Relaxed structures: Fm-3m Co(111) on Fm-3m TiC(100)

5 cells of Co(111) on 3 of TiC(100), with [1-21] along [001]; the film is strained by +4.8% and +0.9% in the plane and −3.1% along its normal. The learned potential PET-MAD placed the film on the substrate, for up to three pairs of terminations. DFT then relaxed up to 6 Å on each side of the interface, with the rest of the substrate held and the rest of the film rigid, and the same atoms of each slab alone.

The interface (C18Co30Ti18), relaxed in r2SCAN+rVV10:
66
Lattice="3.0589 3.0589 0 -6.1178 3.0589 0 0 0 35.84" pbc="T T F"
C -0.001 0 6.673
C -3.06 3.059 6.673
C -0.001 3.059 6.673
Ti -1.531 1.53 6.774
Ti 1.528 1.53 6.774
Ti -1.531 4.589 6.774
C -1.531 1.529 8.847
C 1.528 1.529 8.847
C -1.531 4.588 8.847
Ti -0.001 0.002 8.863
Ti -3.06 3.061 8.863
Ti -0.001 3.061 8.863
Ti -1.53 1.532 11.008
Ti 1.528 1.532 11.008
C -3.059 3.058 11
C 0 3.058 11
C 3.059 3.058 11
Ti -1.53 4.591 11.008
Ti -3.06 3.057 13.138
Ti -0.003 3.059 13.137
Ti 3.057 3.058 13.135
C -1.532 1.529 13.164
C 1.527 1.529 13.166
C -1.532 4.588 13.163
Ti -1.532 1.525 15.26
Ti 1.525 1.527 15.25
C -3.064 3.059 15.302
C -0.001 3.056 15.302
C 3.052 3.054 15.299
Ti -1.535 4.587 15.264
Ti 3.042 3.046 17.342
Ti -3.058 3.053 17.346
Ti -0.006 3.062 17.345
C -1.529 1.537 17.629
C -1.529 4.587 17.614
C -4.625 4.55 17.698
Co -0.123 1.592 19.397
Co -4.489 2.856 19.401
Co -1.814 3.542 19.472
Co 0.569 4.231 19.496
Co -3.89 5.206 19.522
Co -1.494 2.097 21.445
Co 0.892 2.725 21.412
Co -5.822 3.297 21.403
Co -3.319 3.875 21.408
Co -0.897 4.552 21.434
Co -1.087 0.68 23.411
Co -2.916 2.515 23.422
Co -0.474 3.135 23.423
Co -4.754 4.354 23.398
Co -2.311 4.964 23.408
Co -0.024 1.743 25.403
Co -4.307 2.966 25.403
Co -1.86 3.578 25.403
Co 0.587 4.19 25.403
Co -3.695 5.414 25.403
Co -1.452 2.151 27.362
Co 0.995 2.763 27.362
Co -5.734 3.374 27.362
Co -3.287 3.986 27.362
Co -0.84 4.598 27.362
Co -1.044 0.723 29.321
Co -2.879 2.559 29.321
Co -0.432 3.171 29.321
Co -4.715 4.394 29.321
Co -2.268 5.006 29.321

The strained slab of Fm-3m Co(111) alone (Co30), relaxed in r2SCAN+rVV10:
30
Lattice="3.0589 3.0589 0 -6.1178 3.0589 0 0 0 23.04" pbc="T T F"
Co -0.128 1.643 6.603
Co -4.41 2.866 6.603
Co -1.963 3.478 6.603
Co 0.484 4.09 6.603
Co -3.798 5.313 6.603
Co -1.537 2.068 8.504
Co 0.91 2.68 8.504
Co -5.82 3.292 8.504
Co -3.372 3.903 8.504
Co -0.925 4.515 8.504
Co -1.118 0.651 10.517
Co -2.953 2.487 10.517
Co -0.506 3.098 10.517
Co -4.789 4.322 10.517
Co -2.342 4.934 10.517
Co -0.09 1.677 12.499
Co -4.373 2.9 12.499
Co -1.926 3.512 12.499
Co 0.521 4.124 12.499
Co -3.761 5.347 12.499
Co -1.518 2.084 14.459
Co 0.929 2.696 14.459
Co -5.8 3.308 14.459
Co -3.353 3.92 14.459
Co -0.906 4.532 14.459
Co -1.11 0.657 16.418
Co -2.945 2.492 16.418
Co -0.498 3.104 16.418
Co -4.781 4.328 16.418
Co -2.333 4.939 16.418
